Relaxed structures from a DFT study of atomic F adsorbed on Ir(211) precovered with 16.4 Si per nm²

They can include metastable forms and reference structures, such as a clean host or a free molecule. Learned potentials proposed many of the starting structures, and made any amorphous part.

A slab (FIr72Si18), relaxed in rev-vdW-DF2 with the first 36 atoms held:
91
Lattice="10.5678 0 0 -2.1136 10.3543 0 0 0 25" pbc="T T F"
Ir 9.511 0.863 6
Ir 7.397 2.589 6
Ir 5.284 4.314 6
Ir 3.17 6.04 6
Ir 1.057 7.766 6
Ir -1.057 9.492 6
Ir 3.523 0 6.788
Ir 1.409 1.726 6.788
Ir -0.705 3.451 6.788
Ir 7.75 5.177 6.788
Ir 5.636 6.903 6.788
Ir 3.523 8.629 6.788
Ir 5.988 0.863 7.575
Ir 3.875 2.589 7.575
Ir 1.761 4.314 7.575
Ir -0.352 6.04 7.575
Ir 8.102 7.766 7.575
Ir 5.988 9.492 7.575
Ir 0 0 8.363
Ir 8.454 1.726 8.363
Ir 6.341 3.451 8.363
Ir 4.227 5.177 8.363
Ir 2.114 6.903 8.363
Ir 0 8.629 8.363
Ir 2.466 0.863 9.151
Ir 0.352 2.589 9.151
Ir 8.806 4.314 9.151
Ir 6.693 6.04 9.151
Ir 4.579 7.766 9.151
Ir 2.466 9.492 9.151
Ir 7.045 0 9.938
Ir 4.932 1.726 9.938
Ir 2.818 3.451 9.938
Ir 0.705 5.177 9.938
Ir -1.409 6.903 9.938
Ir 7.045 8.629 9.938
Ir 9.511 0.848 10.663
Ir 7.398 2.574 10.66
Ir 5.278 4.312 10.657
Ir 3.161 6.034 10.662
Ir 1.054 7.754 10.664
Ir -1.065 9.481 10.659
Ir 1.42 1.72 11.506
Ir 9.862 3.453 11.516
Ir 7.747 5.175 11.5
Ir 5.631 6.896 11.527
Ir 3.529 8.634 11.517
Ir 1.393 10.348 11.521
Ir 5.984 0.855 12.26
Ir 3.865 2.593 12.279
Ir 1.769 4.315 12.259
Ir -0.355 6.03 12.283
Ir 8.102 7.761 12.277
Ir 5.973 9.489 12.29
Ir 0.009 0.019 13.041
Ir 8.477 1.732 13.031
Ir 6.351 3.467 13.008
Ir 4.239 5.202 13.048
Ir 2.148 6.907 13.016
Ir 0.005 8.619 13.054
Ir 0.352 2.593 13.92
Ir 2.432 0.8 14.023
Ir 8.785 4.287 14.005
Ir 4.569 7.761 14.019
Ir 2.426 9.403 13.971
Ir 6.624 5.963 14.142
Ir 4.967 1.686 14.627
Ir 7.049 8.639 14.608
Ir 0.787 5.283 14.749
Ir 9.138 6.934 14.708
Ir 2.883 3.456 14.85
Ir 7.231 0.142 15.015
Si 7.288 2.493 15.031
Si 9.656 0.941 15.122
Si 5.166 4.103 15.057
Si 3.083 5.844 15.118
Si 0.952 7.692 15.143
Si -1.141 9.415 15.106
Si 3.443 9.169 16.11
Si 3.471 0.488 16.237
Si 0.609 3.22 16.196
Si 7.307 4.573 16.168
Si -0.918 5.053 16.417
Si 6.758 7.102 16.379
Si 4.363 7.102 16.572
Si 6.748 9.857 16.825
Si 5.872 1.09 16.966
Si 2.684 2.558 17.03
Si 0.109 8.873 17.062
Si 8.995 7.113 17.282
F 3.274 3.36 18.308

A slab (FIr72Si18), relaxed in rev-vdW-DF2 with the first 36 atoms held:
91
Lattice="10.5678 0 0 -2.1136 10.3543 0 0 0 25" pbc="T T F"
Ir 9.511 0.863 6
Ir 7.397 2.589 6
Ir 5.284 4.314 6
Ir 3.17 6.04 6
Ir 1.057 7.766 6
Ir -1.057 9.492 6
Ir 3.523 0 6.788
Ir 1.409 1.726 6.788
Ir -0.705 3.451 6.788
Ir 7.75 5.177 6.788
Ir 5.636 6.903 6.788
Ir 3.523 8.629 6.788
Ir 5.988 0.863 7.575
Ir 3.875 2.589 7.575
Ir 1.761 4.314 7.575
Ir -0.352 6.04 7.575
Ir 8.102 7.766 7.575
Ir 5.988 9.492 7.575
Ir 0 0 8.363
Ir 8.454 1.726 8.363
Ir 6.341 3.451 8.363
Ir 4.227 5.177 8.363
Ir 2.114 6.903 8.363
Ir 0 8.629 8.363
Ir 2.466 0.863 9.151
Ir 0.352 2.589 9.151
Ir 8.806 4.314 9.151
Ir 6.693 6.04 9.151
Ir 4.579 7.766 9.151
Ir 2.466 9.492 9.151
Ir 7.045 0 9.938
Ir 4.932 1.726 9.938
Ir 2.818 3.451 9.938
Ir 0.705 5.177 9.938
Ir -1.409 6.903 9.938
Ir 7.045 8.629 9.938
Ir 5.276 4.313 10.65
Ir 9.505 0.847 10.662
Ir 7.4 2.575 10.665
Ir 3.165 6.033 10.651
Ir 1.047 7.761 10.672
Ir -1.064 9.48 10.662
Ir 1.428 1.71 11.498
Ir 9.858 3.459 11.502
Ir 7.752 5.175 11.498
Ir 5.641 6.899 11.511
Ir 3.529 8.63 11.522
Ir 1.397 10.34 11.528
Ir 1.779 4.32 12.246
Ir 5.983 0.851 12.264
Ir 3.872 2.584 12.278
Ir -0.358 6.037 12.289
Ir 8.108 7.757 12.292
Ir 5.972 9.492 12.286
Ir -0.004 0.017 13.034
Ir 8.454 1.73 13.041
Ir 6.345 3.466 13.006
Ir 4.253 5.207 13.037
Ir 2.138 6.907 13.004
Ir -0.018 8.639 13.057
Ir 0.335 2.608 13.829
Ir 6.665 6.004 14.023
Ir 4.561 7.732 13.997
Ir 8.788 4.326 14.066
Ir 2.376 9.389 14.083
Ir 2.355 0.81 14.211
Ir 7.026 8.635 14.593
Ir 4.982 1.694 14.664
Ir 2.88 3.456 14.738
Ir 0.785 5.235 14.741
Ir -1.379 7.046 14.918
Si 7.298 2.562 15.024
Si 9.694 1.028 15.123
Si 5.145 4.1 15.062
Si 3.092 5.84 15.108
Si 1 7.603 15.088
Ir 7.345 0.231 15.163
Si -1.27 9.524 15.177
Si 3.722 8.899 15.992
Si 7.231 4.625 16.149
Si 0.481 3.172 16.162
Si 1.441 10.292 16.193
Si 6.744 7.053 16.31
Si -0.943 5.035 16.395
Si 2.485 2.025 16.567
Si 5.698 0.843 16.763
Si 4.37 6.859 16.802
Si 6.975 9.826 16.839
Si -0.112 8.542 17.011
Si 8.82 6.894 17.575
F 6.005 1.562 18.17

A slab (FIr72Si18), relaxed in rev-vdW-DF2 with the first 36 atoms held:
91
Lattice="10.5678 0 0 -2.1136 10.3543 0 0 0 25" pbc="T T F"
Ir 9.511 0.863 6
Ir 7.397 2.589 6
Ir 5.284 4.314 6
Ir 3.17 6.04 6
Ir 1.057 7.766 6
Ir -1.057 9.492 6
Ir 3.523 0 6.788
Ir 1.409 1.726 6.788
Ir -0.705 3.451 6.788
Ir 7.75 5.177 6.788
Ir 5.636 6.903 6.788
Ir 3.523 8.629 6.788
Ir 5.988 0.863 7.575
Ir 3.875 2.589 7.575
Ir 1.761 4.314 7.575
Ir -0.352 6.04 7.575
Ir 8.102 7.766 7.575
Ir 5.988 9.492 7.575
Ir 0 0 8.363
Ir 8.454 1.726 8.363
Ir 6.341 3.451 8.363
Ir 4.227 5.177 8.363
Ir 2.114 6.903 8.363
Ir 0 8.629 8.363
Ir 2.466 0.863 9.151
Ir 0.352 2.589 9.151
Ir 8.806 4.314 9.151
Ir 6.693 6.04 9.151
Ir 4.579 7.766 9.151
Ir 2.466 9.492 9.151
Ir 7.045 0 9.938
Ir 4.932 1.726 9.938
Ir 2.818 3.451 9.938
Ir 0.705 5.177 9.938
Ir -1.409 6.903 9.938
Ir 7.045 8.629 9.938
Ir 3.167 6.029 10.649
Ir 9.507 0.851 10.662
Ir 7.398 2.578 10.665
Ir 5.277 4.314 10.66
Ir 1.049 7.759 10.676
Ir -1.067 9.482 10.663
Ir 1.425 1.71 11.504
Ir -0.707 3.461 11.506
Ir 7.749 5.174 11.502
Ir 5.642 6.896 11.506
Ir 3.533 8.63 11.502
Ir 1.399 10.345 11.526
Ir 1.776 4.317 12.248
Ir 5.984 0.851 12.264
Ir 3.87 2.586 12.283
Ir -0.363 6.034 12.294
Ir 8.108 7.752 12.3
Ir 5.98 9.494 12.274
Ir 10.555 0.014 13.043
Ir 8.454 1.737 13.036
Ir 6.346 3.463 13.018
Ir 2.133 6.902 12.99
Ir 4.243 5.211 13.053
Ir -0.023 8.642 13.05
Ir 0.336 2.608 13.844
Ir 4.547 7.778 13.898
Ir 2.377 9.38 14.035
Ir 8.781 4.321 14.101
Ir 6.636 5.998 14.07
Ir 2.353 0.8 14.217
Ir 7.013 8.61 14.606
Ir 4.967 1.646 14.667
Ir 0.831 5.253 14.74
Ir 2.876 3.459 14.772
Ir -1.369 7.049 14.9
Si 7.269 2.528 15.041
Ir 7.302 0.191 15.106
Si 9.659 1.021 15.117
Si 5.151 4.082 15.055
Si 0.999 7.62 15.085
Si 3.153 5.876 15.165
Si -1.282 9.53 15.186
Si 3.735 8.898 15.988
Si 0.601 3.188 16.154
Si 7.232 4.614 16.167
Si 1.544 10.248 16.158
Si 6.584 7.038 16.329
Si -0.916 5.035 16.366
Si 2.599 1.98 16.587
Si 6.901 9.826 16.829
Si 5.765 0.96 16.958
Si 4.274 6.876 16.98
Si -0.149 8.552 17.017
Si 8.746 6.88 17.493
F 3.899 6.479 18.508

A slab (Ir72Si18), relaxed in rev-vdW-DF2 with the first 36 atoms held:
90
Lattice="10.5678 0 0 -2.1136 10.3543 0 0 0 25" pbc="T T F"
Ir 9.511 0.863 6
Ir 7.397 2.589 6
Ir 5.284 4.314 6
Ir 3.17 6.04 6
Ir 1.057 7.766 6
Ir -1.057 9.492 6
Ir 3.523 0 6.788
Ir 1.409 1.726 6.788
Ir -0.705 3.451 6.788
Ir 7.75 5.177 6.788
Ir 5.636 6.903 6.788
Ir 3.523 8.629 6.788
Ir 5.988 0.863 7.575
Ir 3.875 2.589 7.575
Ir 1.761 4.314 7.575
Ir -0.352 6.04 7.575
Ir 8.102 7.766 7.575
Ir 5.988 9.492 7.575
Ir 0 0 8.363
Ir 8.454 1.726 8.363
Ir 6.341 3.451 8.363
Ir 4.227 5.177 8.363
Ir 2.114 6.903 8.363
Ir 0 8.629 8.363
Ir 2.466 0.863 9.151
Ir 0.352 2.589 9.151
Ir 8.806 4.314 9.151
Ir 6.693 6.04 9.151
Ir 4.579 7.766 9.151
Ir 2.466 9.492 9.151
Ir 7.045 0 9.938
Ir 4.932 1.726 9.938
Ir 2.818 3.451 9.938
Ir 0.705 5.177 9.938
Ir -1.409 6.903 9.938
Ir 7.045 8.629 9.938
Ir 9.509 0.847 10.662
Ir 7.398 2.574 10.66
Ir 5.279 4.313 10.653
Ir 3.161 6.036 10.662
Ir 1.057 7.755 10.664
Ir -1.067 9.478 10.66
Ir 1.414 1.722 11.494
Ir 9.86 3.459 11.511
Ir 7.748 5.175 11.498
Ir 5.63 6.896 11.531
Ir 3.523 8.635 11.527
Ir 1.394 10.343 11.527
Ir 5.987 0.853 12.259
Ir 3.869 2.591 12.273
Ir 1.767 4.314 12.254
Ir -0.357 6.032 12.285
Ir 8.099 7.755 12.275
Ir 5.969 9.489 12.29
Ir -0.001 0.016 13.042
Ir 8.477 1.734 13.024
Ir 6.353 3.468 12.999
Ir 2.139 6.908 13.015
Ir 4.233 5.194 13.05
Ir -0.008 8.617 13.06
Ir 2.436 0.834 13.938
Ir 0.36 2.597 13.906
Ir 8.782 4.282 14.028
Ir 4.559 7.766 14.024
Ir 6.624 5.968 14.118
Ir 2.385 9.379 14.09
Ir 4.998 1.68 14.629
Ir 7.045 8.62 14.599
Ir 0.803 5.26 14.742
Ir 9.152 6.928 14.731
Ir 2.878 3.436 14.913
Ir 7.283 0.161 15.042
Si 7.299 2.504 15.034
Si 5.173 4.096 15.042
Si 9.687 0.961 15.13
Si 3.096 5.846 15.102
Si -1.167 9.422 15.095
Si 0.947 7.657 15.166
Si 3.524 0.299 16.087
Si 0.717 3.173 16.209
Si 7.298 4.578 16.175
Si 3.55 9.163 16.16
Si -0.898 5.013 16.391
Si 6.753 7.077 16.366
Si 4.369 7.06 16.612
Si 6.805 9.833 16.82
Si 5.834 1.12 16.972
Si 2.859 2.457 17.083
Si 0.04 8.825 17.07
Si 8.966 7.045 17.31
